Relaxed point defects in AlGa2N3 (P-4m2)

Each is one defect in a periodic cell, named by the atoms that it adds and removes. Nearby atoms may have rearranged, and its site needn't be the most stable one. Unless it was free, the lattice is the bulk crystal's, which may come from another functional.

One interstitial Ga atom (Al32Ga65N96, charge +3), loosely relaxed in r2SCAN:
193
Lattice="6.3042 6.3042 0 -6.3042 6.3042 0 0 0 26.7004" pbc="T T T"
N -3.147 3.151 0
N 0.005 3.151 -0.001
N -6.299 6.303 -0.001
N -3.147 6.303 0
N 0.005 6.303 -0.001
N 3.157 6.303 0
N -3.147 9.455 0
N 0.005 9.456 -0.001
Al 0.005 1.575 1.048
Al -3.147 4.727 1.048
Al 0.005 4.727 1.048
Al 3.157 4.727 1.048
Al -3.148 7.879 1.048
Al 0.005 7.879 1.047
Al 3.157 7.879 1.048
Al 0.005 11.031 1.048
N -1.571 1.575 2.122
N -4.724 4.727 2.122
N -1.571 4.727 2.122
N 1.58 4.727 2.122
N -4.725 7.879 2.122
N -1.572 7.879 2.12
N 1.58 7.879 2.12
N -1.572 11.031 2.122
Al -1.572 3.151 3.155
Al 1.579 3.151 3.155
Al -4.725 6.303 3.155
Al -1.571 6.304 3.155
Al 1.579 6.304 3.155
Al 4.732 6.303 3.155
Al -1.571 9.454 3.155
Al 1.579 9.454 3.155
N -3.148 3.15 4.224
N 0.004 3.154 4.227
N -6.301 6.301 4.227
N -3.149 6.305 4.224
N 0.004 6.306 4.226
N 3.156 6.305 4.224
N -3.149 9.454 4.224
N 0.004 9.453 4.226
Ga 0.002 1.575 5.332
Ga -3.15 4.727 5.329
Ga 0.002 4.732 5.336
Ga 3.154 4.727 5.329
Ga -3.145 7.879 5.334
Ga 0.002 7.879 5.34
Ga 3.149 7.879 5.334
Ga 0.002 11.026 5.336
N -1.573 1.575 6.502
N -1.578 4.738 6.502
N 1.583 4.738 6.502
N -4.727 7.879 6.502
N -1.574 7.879 6.509
N 1.579 7.879 6.509
N -1.578 11.021 6.502
N 1.583 11.021 6.502
Ga -1.592 3.161 7.576
Ga 1.595 3.161 7.576
Ga -4.709 6.293 7.576
Ga -1.57 6.308 7.606
Ga 1.572 6.308 7.606
Ga 4.712 6.293 7.576
Ga -1.569 9.451 7.606
Ga 1.572 9.451 7.606
N 0.001 3.193 8.743
N 0.002 12.567 8.743
N -3.139 3.143 8.781
N 3.142 3.143 8.781
N -3.163 6.312 8.781
N 0.001 6.308 8.783
N 3.165 6.312 8.781
N 0.001 9.451 8.783
Ga 0.001 1.576 9.662
Ga -3.151 4.727 9.853
Ga 0.001 4.744 9.889
Ga 3.154 4.727 9.853
Ga -3.11 7.879 9.872
Ga 0.001 7.879 9.893
Ga 3.114 7.879 9.873
Ga 0.002 11.016 9.889
N -1.587 4.78 11.04
N 1.59 4.779 11.04
N -1.586 10.978 11.04
N 1.59 10.98 11.04
N -1.549 1.575 11.107
N 1.551 1.575 11.105
N -1.58 7.879 11.068
N 1.583 7.879 11.067
Ga 0.002 1.575 12.215
Ga -1.761 3.338 12.218
Ga 1.766 3.336 12.217
Ga -4.539 6.118 12.217
Ga 4.544 6.116 12.218
Ga -1.542 6.335 12.216
Ga 1.547 6.334 12.215
Ga -1.541 9.424 12.216
Ga 1.546 9.425 12.215
N 0.002 0.026 13.322
N 0.002 3.124 13.322
N -3.094 6.292 13.392
N 0.003 6.297 13.363
N 3.099 6.291 13.392
N -3.094 9.466 13.392
N 0.003 9.462 13.363
N 3.099 9.467 13.392
Ga -3.128 7.879 14.542
Ga 0.004 7.879 14.536
Ga 3.135 7.879 14.541
Ga -3.148 4.728 14.578
Ga 3.156 4.727 14.578
Ga 0.004 4.765 14.554
Ga 0.004 10.993 14.555
Ga 0.004 1.576 14.764
N -4.733 4.742 15.649
N -1.562 4.713 15.648
N 1.571 4.713 15.648
N 4.742 4.742 15.649
N -1.565 7.879 15.647
N 1.573 7.879 15.647
N -4.681 7.879 15.683
N 4.689 7.88 15.682
Ga -1.566 6.308 16.823
Ga 1.574 6.308 16.823
Ga -1.566 9.451 16.823
Ga 1.574 9.451 16.822
Ga -1.583 3.166 16.853
Ga 1.591 3.166 16.853
Ga -4.714 6.289 16.853
Ga 4.721 6.289 16.853
N 0.004 3.149 17.927
N -6.3 6.306 17.927
N -3.136 6.299 17.928
N 0.004 6.302 17.922
N 3.144 6.299 17.927
N -3.136 9.46 17.928
N 0.004 9.458 17.922
N 3.144 9.46 17.928
Ga 0.004 1.576 19.097
Ga -3.148 4.727 19.099
Ga 0.004 4.731 19.093
Ga 3.156 4.728 19.098
Ga -3.143 7.88 19.092
Ga 0.004 7.88 19.088
Ga 3.151 7.879 19.092
Ga 0.004 11.029 19.094
N -1.575 1.575 20.19
N -4.725 4.728 20.194
N -1.571 4.726 20.193
N 1.579 4.726 20.193
N -4.721 7.879 20.19
N -1.569 7.879 20.192
N 1.578 7.879 20.192
N -1.571 11.032 20.193
Ga 1.581 6.303 21.35
Ga -1.571 3.15 21.35
Ga 1.582 3.15 21.35
Ga -4.722 6.304 21.35
Ga -1.569 6.304 21.35
Ga 4.733 6.304 21.35
Ga -1.57 9.455 21.35
Ga 1.581 9.455 21.35
N 0.005 3.15 22.471
N -3.147 3.151 22.471
N -6.299 6.304 22.471
N -3.146 6.303 22.471
N 0.006 6.303 22.472
N 3.157 6.303 22.471
N -3.146 9.455 22.471
N 0.006 9.455 22.472
Al 0.005 1.575 23.531
Al -3.147 4.727 23.53
Al 0.005 4.726 23.53
Al 3.158 4.727 23.53
Al -3.146 7.879 23.53
Al 0.005 7.879 23.531
Al 3.157 7.879 23.53
Al 0.006 11.031 23.53
N -1.571 1.575 24.578
N -4.723 4.727 24.577
N -1.571 4.727 24.577
N 1.581 4.726 24.577
N -4.723 7.879 24.578
N -1.571 7.879 24.578
N 1.581 7.879 24.578
N -1.571 11.031 24.577
Al -1.571 3.151 25.639
Al 1.582 3.151 25.639
Al -4.723 6.303 25.639
Al -1.571 6.302 25.639
Al 1.582 6.303 25.639
Al 4.733 6.303 25.639
Al -1.571 9.455 25.639
Al 1.582 9.455 25.639

One interstitial Ga atom (Al32Ga65N96, charge +1), loosely relaxed in r2SCAN:
193
Lattice="6.3042 6.3042 0 -6.3042 6.3042 0 0 0 26.7004" pbc="T T T"
Al 0.04 1.582 1.039
Al -3.115 4.735 1.039
Al 0.039 4.735 1.036
Al 3.193 4.735 1.039
Al -3.113 7.886 1.042
Al 0.04 7.885 1.036
Al 3.191 7.885 1.04
Al 0.042 11.04 1.034
N -1.532 1.582 2.106
N -4.688 4.737 2.108
N -1.533 4.738 2.101
N 1.616 4.74 2.101
N -4.687 7.889 2.111
N -1.531 7.891 2.105
N 1.617 7.887 2.106
N -1.527 11.043 2.099
Al -1.522 3.163 3.142
Al 1.63 3.168 3.146
Al -1.519 6.312 3.144
Al 1.624 6.311 3.149
Al 4.781 6.309 3.148
Al -1.514 9.472 3.142
Al 1.625 9.463 3.148
Al -4.677 6.312 3.154
N -3.096 3.158 4.193
N 0.054 3.178 4.201
N -6.253 6.311 4.214
N -3.09 6.318 4.198
N 0.053 6.318 4.213
N 3.206 6.306 4.199
N -3.085 9.492 4.185
N 0.058 9.461 4.217
Ga 0.072 1.6 5.319
Ga -3.068 4.734 5.314
Ga 0.064 4.746 5.345
Ga 3.212 4.741 5.342
Ga -3.048 7.918 5.296
Ga 3.214 7.883 5.312
Ga 0.07 11.037 5.344
Ga 0.065 7.886 5.354
N -4.621 7.948 6.402
N -1.523 1.611 6.461
N -4.637 4.73 6.464
N -1.512 4.747 6.491
N 1.645 4.75 6.507
N -1.514 7.907 6.503
N 1.665 7.853 6.489
N -1.516 11.034 6.499
Ga 4.855 6.336 7.534
Ga -4.531 6.372 7.486
Ga -1.534 3.168 7.604
Ga 1.609 3.154 7.589
Ga -1.49 6.324 7.616
Ga 1.637 6.303 7.647
Ga 1.662 9.442 7.564
Ga -1.537 9.478 7.655
N -6.073 6.475 8.552
N 0.101 9.404 8.711
N -3.107 3.156 8.765
N 0.029 3.201 8.755
N -3.06 6.305 8.766
N 0.06 6.32 8.796
N -3.15 9.429 8.793
N 3.266 6.27 8.873
Ga 0.343 11.038 9.667
Ga 0.136 1.645 9.863
Ga -3.105 4.735 9.907
Ga -0.097 4.747 9.922
Ga -3.119 7.847 9.939
Ga 0.011 7.895 9.944
Ga 3.088 7.952 9.94
Ga 2.837 4.548 10.02
Ga 4.828 5.861 10.22
N 4.743 7.774 11.042
N -4.653 4.708 11.064
N -1.615 4.702 11.097
N 1.347 4.696 11.147
N -4.702 7.878 11.09
N -1.565 7.891 11.091
N 1.569 7.865 11.104
N 4.055 4.758 11.542
Ga -1.6 3.136 12.249
Ga -4.772 6.283 12.221
Ga -1.617 6.295 12.247
Ga 1.545 9.453 12.238
Ga 1.532 3.123 12.298
Ga 1.515 6.284 12.27
Ga -1.666 9.431 12.309
Ga 4.574 6.32 12.586
N -0.057 3.118 13.398
N -3.204 6.287 13.369
N -0.064 6.298 13.393
N 6.28 6.296 13.41
N 3.121 9.44 13.37
N -0.036 9.452 13.365
N 3.067 3.086 13.467
N 2.975 6.36 13.55
Ga -3.183 4.721 14.524
Ga -0.051 4.718 14.538
Ga -0.05 7.874 14.537
Ga -0.025 11.003 14.546
Ga -0.028 1.574 14.575
Ga 3.079 4.69 14.575
Ga -3.209 7.829 14.57
Ga 3.066 7.941 14.619
N 1.529 1.553 15.697
N -1.62 4.72 15.662
N 1.509 4.711 15.686
N 4.692 4.717 15.655
N -1.618 7.864 15.669
N 1.494 7.903 15.705
N 4.686 7.881 15.677
N 1.549 11.023 15.659
Ga 1.539 3.138 16.826
Ga -1.604 3.155 16.821
Ga -4.76 6.284 16.823
Ga -1.603 6.293 16.814
Ga 1.533 6.301 16.814
Ga 4.696 6.293 16.808
Ga -1.607 9.444 16.808
Ga 1.533 9.469 16.833
N -0.033 3.149 17.945
N 3.125 3.15 17.933
N -3.178 6.298 17.936
N -0.033 6.3 17.942
N 3.121 6.3 17.926
N 6.271 6.295 17.936
N -0.039 9.463 17.944
N 3.122 9.458 17.937
Ga -0.02 1.57 19.073
Ga -3.165 4.727 19.079
Ga -0.016 4.727 19.078
Ga 3.135 4.727 19.07
Ga -3.168 7.878 19.071
Ga -0.019 7.88 19.073
Ga 3.134 7.877 19.069
Ga -0.022 11.032 19.082
N 1.561 1.575 20.194
N -1.589 4.729 20.201
N 1.564 4.729 20.197
N 4.709 4.731 20.2
N -1.591 7.881 20.197
N 1.561 7.88 20.194
N 4.711 7.878 20.196
N 1.562 11.034 20.197
Ga -1.579 3.151 21.332
Ga 1.574 3.152 21.331
Ga -4.73 6.306 21.333
Ga -1.578 6.306 21.334
Ga 1.575 6.306 21.332
Ga 4.723 6.306 21.336
Ga -1.58 9.458 21.333
Ga 1.574 9.457 21.331
N 0.001 0.003 22.472
N -3.152 3.154 22.472
N 0.001 3.154 22.471
N 3.152 3.154 22.473
N -3.151 6.307 22.473
N 0.002 6.307 22.472
N 3.151 6.307 22.475
N 0.001 9.459 22.471
Al 0.012 1.579 23.517
Al -3.14 4.731 23.516
Al 0.012 4.73 23.516
Al 3.163 4.73 23.517
Al -3.141 7.884 23.517
Al 0.012 7.884 23.516
Al 3.163 7.883 23.517
Al 0.012 11.035 23.516
N -1.562 1.58 24.574
N -4.713 4.732 24.574
N -1.562 4.732 24.574
N 1.59 4.731 24.574
N -4.713 7.885 24.573
N -1.562 7.884 24.573
N 1.59 7.884 24.574
N -1.561 11.036 24.574
Al -1.551 3.156 25.628
Al 1.602 3.156 25.628
Al -4.702 6.309 25.626
Al -1.552 6.309 25.627
Al 1.602 6.308 25.627
Al 4.754 6.309 25.627
Al -1.551 9.46 25.628
Al 1.602 9.46 25.627
N -3.124 3.157 26.692
N 0.029 3.157 26.69
N -6.273 6.311 26.688
N -3.125 6.311 26.691
N 0.028 6.31 26.687
N 3.182 6.31 26.69
N -3.124 9.461 26.692
N 0.03 9.462 26.689

One interstitial Ga atom (Al32Ga65N96, charge +2, atomic moments summing to 0.7 μB), loosely relaxed in r2SCAN:
193
Lattice="6.3042 6.3042 0 -6.3042 6.3042 0 0 0 26.7004" pbc="T T T"
Al 0.009 1.577 1.035
Al -3.143 4.73 1.035
Al 0.009 4.73 1.035
Al 3.162 4.729 1.035
Al -3.143 7.88 1.035
Al 0.009 7.88 1.035
Al 3.162 7.881 1.035
Al 0.009 11.033 1.035
N -1.567 1.579 2.113
N -4.72 4.73 2.11
N -1.567 4.731 2.11
N 1.586 4.73 2.11
N -4.72 7.88 2.11
N -1.567 7.878 2.11
N 1.586 7.88 2.11
N -1.567 11.031 2.113
Al -1.569 3.158 3.143
Al 1.584 3.153 3.139
Al -4.717 6.305 3.144
Al -1.569 6.305 3.147
Al 1.58 6.305 3.143
Al 4.736 6.305 3.141
Al -1.568 9.452 3.143
Al 1.584 9.457 3.139
N -3.148 3.162 4.21
N 0.011 3.163 4.209
N -6.298 6.305 4.211
N -3.145 6.305 4.216
N 0.007 6.305 4.216
N 3.161 6.304 4.21
N -3.147 9.447 4.21
N 0.011 9.446 4.209
Ga 0.021 1.587 5.307
Ga -3.14 4.733 5.336
Ga 0.002 4.733 5.336
Ga 3.145 4.719 5.308
Ga -3.141 7.876 5.337
Ga 0.002 7.876 5.336
Ga 3.144 7.89 5.308
Ga 0.02 11.022 5.307
N -1.569 1.618 6.463
N -4.732 4.734 6.496
N -1.569 4.732 6.503
N 1.593 4.734 6.497
N -4.732 7.874 6.497
N -1.569 7.875 6.503
N 1.593 7.874 6.497
N -1.569 10.991 6.465
Ga 4.734 6.305 7.404
Ga -1.569 3.168 7.622
Ga 1.583 3.152 7.585
Ga -4.679 6.303 7.6
Ga -1.569 6.304 7.623
Ga 1.545 6.304 7.601
Ga -1.57 9.44 7.622
Ga 1.583 9.456 7.585
N -3.159 3.205 8.763
N 0.02 3.206 8.762
N -3.147 6.303 8.791
N 0.009 6.302 8.79
N 3.174 6.304 8.817
N 6.295 6.306 8.814
N -3.159 9.402 8.764
N 0.02 9.401 8.762
Ga 0.182 1.758 9.949
Ga -3.114 4.757 9.945
Ga -0.025 4.757 9.945
Ga 4.735 6.301 9.95
Ga -3.115 7.849 9.945
Ga -0.024 7.849 9.943
Ga 2.98 8.061 9.948
Ga 0.186 10.849 9.947
Ga 2.978 4.545 9.951
N -4.665 4.714 11.124
N -1.569 4.726 11.097
N 1.525 4.714 11.126
N -4.667 7.892 11.124
N -1.569 7.88 11.096
N 1.526 7.892 11.124
N 4.733 7.872 11.07
N -1.569 11.035 11.072
Ga 1.583 3.15 12.307
Ga -1.568 3.192 12.29
Ga -4.708 6.303 12.268
Ga -1.57 6.304 12.265
Ga 1.567 6.304 12.269
Ga -1.568 9.413 12.291
Ga 1.585 9.454 12.306
Ga 4.733 6.302 12.479
N -3.138 3.142 13.396
N 0.001 3.142 13.396
N -6.258 6.303 13.425
N -3.141 6.303 13.386
N 0.002 6.303 13.387
N 3.118 6.302 13.426
N -3.139 9.464 13.395
N 0.003 9.464 13.395
Ga 0.016 1.589 14.582
Ga -3.141 4.733 14.554
Ga 0.004 4.733 14.555
Ga 3.149 4.713 14.583
Ga -3.142 7.873 14.554
Ga 0.004 7.874 14.555
Ga 3.149 7.892 14.582
Ga 0.018 11.017 14.582
N -1.569 1.573 15.669
N -4.71 4.723 15.671
N -1.569 4.727 15.663
N 1.573 4.723 15.672
N -4.711 7.882 15.67
N -1.569 7.878 15.662
N 1.574 7.882 15.671
N -1.569 11.032 15.668
Ga 1.584 3.15 16.829
Ga -1.568 3.155 16.822
Ga -4.716 6.302 16.823
Ga -1.569 6.303 16.819
Ga 1.579 6.303 16.823
Ga 4.736 6.302 16.826
Ga -1.568 9.45 16.822
Ga 1.584 9.455 16.829
N -3.142 3.15 17.933
N 0.006 3.15 17.933
N -6.295 6.303 17.931
N -3.142 6.303 17.932
N 0.005 6.304 17.932
N 3.157 6.303 17.931
N -3.143 9.456 17.933
N 0.007 9.456 17.933
Ga 0.008 1.575 19.079
Ga -3.144 4.728 19.079
Ga 0.007 4.728 19.079
Ga 3.16 4.727 19.079
Ga -3.144 7.879 19.079
Ga 0.007 7.879 19.079
Ga 3.16 7.879 19.079
Ga 0.008 11.031 19.079
N -1.568 1.574 20.194
N -4.72 4.728 20.193
N -1.568 4.727 20.194
N 1.583 4.728 20.193
N -4.72 7.879 20.193
N -1.568 7.88 20.195
N 1.584 7.879 20.193
N -1.568 11.033 20.194
Ga -1.569 3.151 21.334
Ga 1.584 3.152 21.334
Ga -4.72 6.304 21.334
Ga -1.568 6.304 21.335
Ga 1.584 6.304 21.334
Ga 4.736 6.304 21.335
Ga -1.568 9.456 21.335
Ga 1.584 9.456 21.334
N -3.145 3.152 22.47
N 0.008 3.152 22.47
N -6.296 6.304 22.47
N -3.145 6.304 22.47
N 0.008 6.304 22.47
N 3.159 6.304 22.47
N -3.145 9.456 22.47
N 0.008 9.456 22.47
Al 0.009 1.576 23.515
Al -3.144 4.728 23.515
Al 0.009 4.728 23.515
Al 3.161 4.728 23.515
Al -3.144 7.88 23.515
Al 0.009 7.88 23.515
Al 3.161 7.88 23.515
Al 0.009 11.032 23.515
N -1.567 1.577 24.573
N -4.72 4.728 24.573
N -1.567 4.728 24.573
N 1.585 4.729 24.573
N -4.72 7.881 24.574
N -1.567 7.881 24.573
N 1.585 7.881 24.573
N -1.567 11.033 24.573
Al -1.566 3.153 25.625
Al 1.586 3.153 25.625
Al -4.719 6.305 25.624
Al -1.566 6.305 25.624
Al 1.586 6.305 25.624
Al 4.738 6.305 25.624
Al -1.566 9.457 25.624
Al 1.586 9.457 25.625
N -3.142 3.153 26.693
N 0.01 3.153 26.693
N -6.295 6.305 26.693
N -3.143 6.305 26.692
N 0.01 6.305 26.691
N 3.163 6.305 26.693
N -3.142 9.457 26.693
N 0.009 9.457 26.693

N in place of one Ga atom (Al32Ga63N97, charge +2), loosely relaxed in r2SCAN:
192
Lattice="6.3042 6.3042 0 -6.3042 6.3042 0 0 0 26.7004" pbc="T T T"
N -0.002 3.148 0.028
N -3.153 6.303 0.025
N -0.002 6.303 0.027
N 3.15 6.302 0.025
N 6.303 6.304 0.028
N -3.153 9.452 0.025
N -0.002 9.452 0.027
N 3.15 9.453 0.025
Al 0.001 1.574 1.086
Al -3.151 4.726 1.077
Al 0.002 4.726 1.08
Al 3.154 4.725 1.077
Al -3.147 7.877 1.081
Al 0.002 7.877 1.084
Al 3.151 7.877 1.081
Al 0.002 11.03 1.08
N -4.724 4.724 2.165
N -1.576 4.727 2.165
N 1.581 4.726 2.165
N -4.719 7.878 2.173
N -1.573 7.877 2.176
N 1.579 7.877 2.176
N 4.724 7.878 2.173
N -1.575 11.027 2.165
Al -1.577 3.155 3.211
Al 1.586 3.155 3.212
Al -4.719 6.297 3.211
Al -1.57 6.297 3.216
Al 1.579 6.296 3.216
Al 4.728 6.296 3.21
Al -1.57 9.458 3.217
Al 1.578 9.458 3.216
N -3.153 3.159 4.302
N 0.005 3.153 4.275
N -6.299 6.3 4.276
N -3.142 6.293 4.303
N 0.005 6.294 4.297
N 3.152 6.292 4.301
N -3.141 9.462 4.303
N 0.005 9.461 4.298
Ga 0.004 1.575 5.381
Ga -3.149 4.727 5.445
Ga 0.006 4.713 5.415
Ga 3.156 4.726 5.444
Ga -3.138 7.877 5.412
Ga 0.006 7.877 5.415
Ga 3.147 7.878 5.408
Ga 0.006 11.044 5.415
N -1.561 1.575 6.552
N 1.569 1.575 6.553
N -1.544 4.688 6.615
N 1.554 4.686 6.617
N -4.751 4.769 6.618
N 4.761 4.767 6.615
N -1.567 7.879 6.582
N 1.579 7.879 6.581
Ga -1.586 3.092 7.704
Ga 1.594 3.09 7.708
Ga -1.566 6.294 7.689
Ga 1.571 6.294 7.687
Ga -4.711 6.365 7.709
Ga 4.72 6.363 7.705
Ga -1.566 9.465 7.689
Ga 1.57 9.465 7.687
N -3.146 3.158 8.821
N 3.152 3.157 8.824
N 0.003 6.25 8.842
N -3.152 6.301 8.825
N 3.159 6.299 8.82
N 0.003 9.514 8.842
N 0.001 0.322 9.045
N 0.001 2.835 9.043
N -0.008 1.579 9.946
Ga -3.15 4.729 9.943
Ga 3.153 4.729 9.943
Ga -3.197 7.881 9.898
Ga 0.003 7.882 9.943
Ga 3.202 7.881 9.89
Ga 0.002 4.68 9.996
Ga 0.003 11.084 9.996
N -1.249 1.578 10.834
N 1.262 1.578 10.847
N 1.632 7.881 11.049
N -4.721 4.734 11.066
N -1.581 4.725 11.066
N 1.583 4.725 11.066
N 4.723 4.735 11.064
N -1.627 7.881 11.051
Ga -1.514 3.169 12.184
Ga 1.513 3.165 12.182
Ga -4.79 6.295 12.182
Ga -1.588 6.311 12.204
Ga 1.585 6.311 12.203
Ga 4.79 6.291 12.183
Ga -1.588 9.453 12.203
Ga 1.585 9.452 12.202
N -0.002 0.012 13.337
N -3.112 3.124 13.272
N -0.002 3.142 13.339
N 3.108 3.126 13.273
N -3.197 6.332 13.274
N -0.002 6.31 13.308
N 3.193 6.334 13.272
N -0.002 9.454 13.307
Ga -3.155 4.728 14.443
Ga 3.149 4.73 14.443
Ga -0.004 1.577 14.508
Ga -0.005 4.741 14.48
Ga -3.171 7.882 14.475
Ga -0.005 7.883 14.476
Ga 3.163 7.882 14.476
Ga -0.005 11.023 14.48
N 1.573 1.577 15.603
N -4.723 4.723 15.572
N -1.59 4.736 15.575
N 1.581 4.736 15.573
N 4.713 4.724 15.575
N -1.589 7.882 15.58
N 1.578 7.882 15.578
N 4.722 7.882 15.604
Ga -1.586 6.309 16.748
Ga 1.576 6.308 16.747
Ga -1.586 9.456 16.748
Ga 1.576 9.455 16.746
Ga -1.586 3.161 16.754
Ga 1.575 3.16 16.752
Ga -4.729 6.298 16.751
Ga 4.719 6.298 16.753
N -0.005 3.159 17.866
N 3.147 3.156 17.871
N -3.157 6.303 17.871
N -0.005 6.305 17.861
N 3.145 6.303 17.871
N 6.3 6.299 17.865
N -0.005 9.457 17.861
N 3.144 9.459 17.872
Ga -0.004 1.576 19.021
Ga -3.156 4.729 19.03
Ga -0.004 4.732 19.026
Ga 3.148 4.729 19.03
Ga -3.156 7.881 19.025
Ga -0.004 7.881 19.021
Ga 3.148 7.881 19.026
Ga -0.004 11.03 19.026
N 1.571 1.576 20.15
N -1.58 7.88 20.15
N 1.571 7.88 20.15
N -1.58 4.729 20.153
N 1.571 4.729 20.153
N 4.725 4.728 20.153
N 4.725 7.88 20.15
N 1.571 11.032 20.153
Ga -1.58 3.152 21.304
Ga 1.57 3.152 21.304
Ga -4.734 6.304 21.304
Ga -1.58 6.305 21.304
Ga 1.571 6.305 21.305
Ga 4.724 6.304 21.304
Ga -1.58 9.455 21.304
Ga 1.571 9.455 21.305
N -0.004 3.151 22.452
N 3.147 3.151 22.451
N -3.157 6.303 22.451
N -0.005 6.303 22.452
N 3.147 6.303 22.451
N 6.3 6.303 22.452
N -0.005 9.455 22.452
N 3.147 9.455 22.451
Al -0.005 1.574 23.509
Al -3.157 4.727 23.51
Al -0.005 4.726 23.51
Al 3.147 4.726 23.51
Al -3.157 7.879 23.509
Al -0.005 7.879 23.509
Al 3.147 7.878 23.51
Al -0.005 11.031 23.51
N 1.571 1.574 24.58
N -1.58 4.726 24.582
N 1.571 4.726 24.582
N 4.724 4.727 24.582
N -1.58 7.878 24.58
N 1.571 7.878 24.58
N 4.724 7.878 24.58
N 1.571 11.031 24.582
Al -1.579 3.149 25.646
Al 1.573 3.149 25.645
Al -4.731 6.304 25.645
Al -1.579 6.303 25.645
Al 1.573 6.303 25.645
Al 4.725 6.304 25.645
Al -1.578 9.454 25.645
Al 1.573 9.454 25.645

N in place of one Ga atom (Al32Ga63N97, charge -2), loosely relaxed in r2SCAN:
192
Lattice="6.3042 6.3042 0 -6.3042 6.3042 0 0 0 26.7004" pbc="T T T"
N 0.002 6.3 0
N 0.002 9.462 0
Al 0.014 1.576 1.035
Al 3.112 7.881 1.021
Al -3.148 4.725 1.084
Al 0 4.713 1.094
Al 3.157 4.732 1.083
Al -3.11 7.881 1.052
Al 0.004 7.88 1.084
Al 0 11.048 1.094
N -4.685 7.881 2.049
N 4.694 7.881 1.952
N -4.725 4.741 2.135
N -1.577 4.699 2.131
N 1.58 4.716 2.135
N 4.727 4.758 2.131
N -1.557 7.881 2.137
N 1.572 7.881 2.132
Al -1.596 3.032 3.169
Al 1.625 3.101 3.172
Al -1.563 6.279 3.216
Al 1.584 6.292 3.227
Al -4.679 6.356 3.172
Al 4.708 6.425 3.168
Al -1.562 9.483 3.216
Al 1.583 9.47 3.227
N 0.021 0.245 4.111
N 0.022 2.909 4.111
N -3.145 3.148 4.236
N -3.134 6.309 4.236
N 3.159 6.309 4.236
N -3.134 9.452 4.236
N 0.007 6.233 4.257
N 0.007 9.528 4.257
N -0.602 1.576 4.485
Ga 0.013 4.562 5.409
Ga -3.143 4.723 5.393
Ga 3.161 4.734 5.392
Ga -3.2 7.881 5.434
Ga 0.008 7.88 5.4
Ga 3.283 7.881 5.434
Ga 0.013 11.2 5.409
N -4.715 4.746 6.536
N -1.565 4.703 6.535
N 1.589 4.71 6.536
N 4.739 4.754 6.534
N -1.558 7.88 6.528
N 1.565 7.88 6.516
N -4.657 7.88 6.593
N 4.506 7.88 6.81
Ga -1.584 3.133 7.711
Ga 1.577 3.102 7.651
Ga -1.569 6.3 7.653
Ga 1.59 6.309 7.651
Ga 4.72 6.323 7.712
Ga -4.727 6.355 7.652
Ga -1.569 9.461 7.652
Ga 1.59 9.452 7.651
N 0.014 3.17 8.844
N -3.128 6.294 8.833
N 0.004 6.303 8.814
N -3.128 9.466 8.833
N 0.004 9.457 8.813
N 0.014 12.591 8.844
N -3.191 3.191 8.871
N 3.114 6.265 8.871
Ga 0.004 1.576 9.927
Ga 0.009 4.735 9.943
Ga -3.143 7.88 9.924
Ga 0.003 7.88 9.927
Ga 3.146 7.88 9.919
Ga 0.009 11.026 9.943
Ga -3.161 4.745 9.963
Ga 3.143 4.712 9.963
N -1.577 1.576 11.09
N -4.735 4.734 11.123
N -1.569 4.734 11.108
N 1.569 4.722 11.123
N -4.721 7.88 11.095
N -1.569 7.88 11.097
N 1.572 7.88 11.1
N -1.569 11.026 11.108
Ga 1.575 3.144 12.216
Ga -1.574 3.15 12.205
Ga -4.729 6.312 12.216
Ga -1.572 6.308 12.214
Ga 1.578 6.306 12.213
Ga 4.731 6.306 12.205
Ga -1.572 9.452 12.214
Ga 1.578 9.454 12.213
N -0.001 0.005 13.372
N -0.002 3.147 13.371
N -3.148 3.15 13.368
N -3.149 6.307 13.371
N 0.002 6.306 13.374
N 3.156 6.306 13.368
N -3.149 9.453 13.371
N 0.002 9.454 13.374
Ga 0 1.576 14.49
Ga -3.148 4.728 14.483
Ga 0.002 4.727 14.484
Ga 3.156 4.728 14.483
Ga -3.149 7.88 14.489
Ga 0.003 7.88 14.49
Ga 3.156 7.88 14.486
Ga 0.002 11.034 14.484
N -1.575 1.576 15.641
N -4.725 4.728 15.636
N -1.573 4.728 15.637
N 1.579 4.728 15.636
N -4.726 7.88 15.639
N -1.573 7.88 15.641
N 1.58 7.88 15.638
N -1.573 11.033 15.637
Ga -1.573 3.153 16.761
Ga 1.58 3.153 16.76
Ga -4.724 6.304 16.76
Ga -1.572 6.303 16.76
Ga 1.58 6.304 16.759
Ga 4.731 6.304 16.761
Ga -1.572 9.457 16.76
Ga 1.58 9.457 16.759
N -3.149 3.153 17.905
N 0.004 3.153 17.904
N -6.3 6.303 17.905
N -3.149 6.303 17.905
N 0.004 6.303 17.905
N 3.155 6.303 17.905
N -3.149 9.457 17.905
N 0.004 9.457 17.905
Ga 0.003 1.576 19.033
Ga -3.15 4.728 19.035
Ga 0.003 4.728 19.035
Ga 3.154 4.728 19.035
Ga -3.15 7.88 19.033
Ga 0.003 7.88 19.033
Ga 3.154 7.88 19.033
Ga 0.003 11.033 19.035
N -1.574 1.576 20.17
N -4.726 4.729 20.174
N -1.574 4.727 20.173
N 1.578 4.727 20.174
N 4.73 4.729 20.173
N -4.725 7.88 20.171
N -1.574 7.88 20.17
N 1.578 7.88 20.171
Ga -1.575 3.15 21.312
Ga 1.578 3.15 21.313
Ga -4.726 6.306 21.313
Ga -1.575 6.304 21.31
Ga 1.578 6.305 21.312
Ga 4.729 6.307 21.312
Ga -1.575 9.456 21.31
Ga 1.578 9.456 21.312
N 0.001 0.004 22.455
N 0.001 3.148 22.455
N -3.151 3.15 22.457
N -3.149 6.305 22.455
N 0.001 6.304 22.453
N 3.154 6.307 22.457
N -3.149 9.455 22.456
N 0.001 9.457 22.453
Al 0.002 1.576 23.522
Al -3.149 4.728 23.513
Al 0.001 4.724 23.509
Al 3.155 4.729 23.513
Al -3.146 7.88 23.517
Al 0 7.88 23.511
Al 3.152 7.88 23.521
Al 0.001 11.036 23.51
N -1.577 1.576 24.572
N -4.728 4.731 24.552
N -1.572 4.728 24.559
N 1.576 4.726 24.552
N -4.721 7.88 24.567
N -1.569 7.88 24.567
N 1.57 7.88 24.565
N -1.572 11.032 24.559
Al -1.577 3.156 25.649
Al 1.588 3.158 25.642
Al -4.716 6.299 25.641
Al -1.565 6.298 25.643
Al 1.564 6.294 25.636
Al 4.727 6.301 25.649
Al -1.565 9.462 25.643
Al 1.564 9.467 25.636
N 0.013 3.165 26.673
N -6.291 6.292 26.673
N -3.135 6.297 26.684
N 3.131 6.288 26.67
N -3.135 9.464 26.684
N 3.131 9.473 26.671
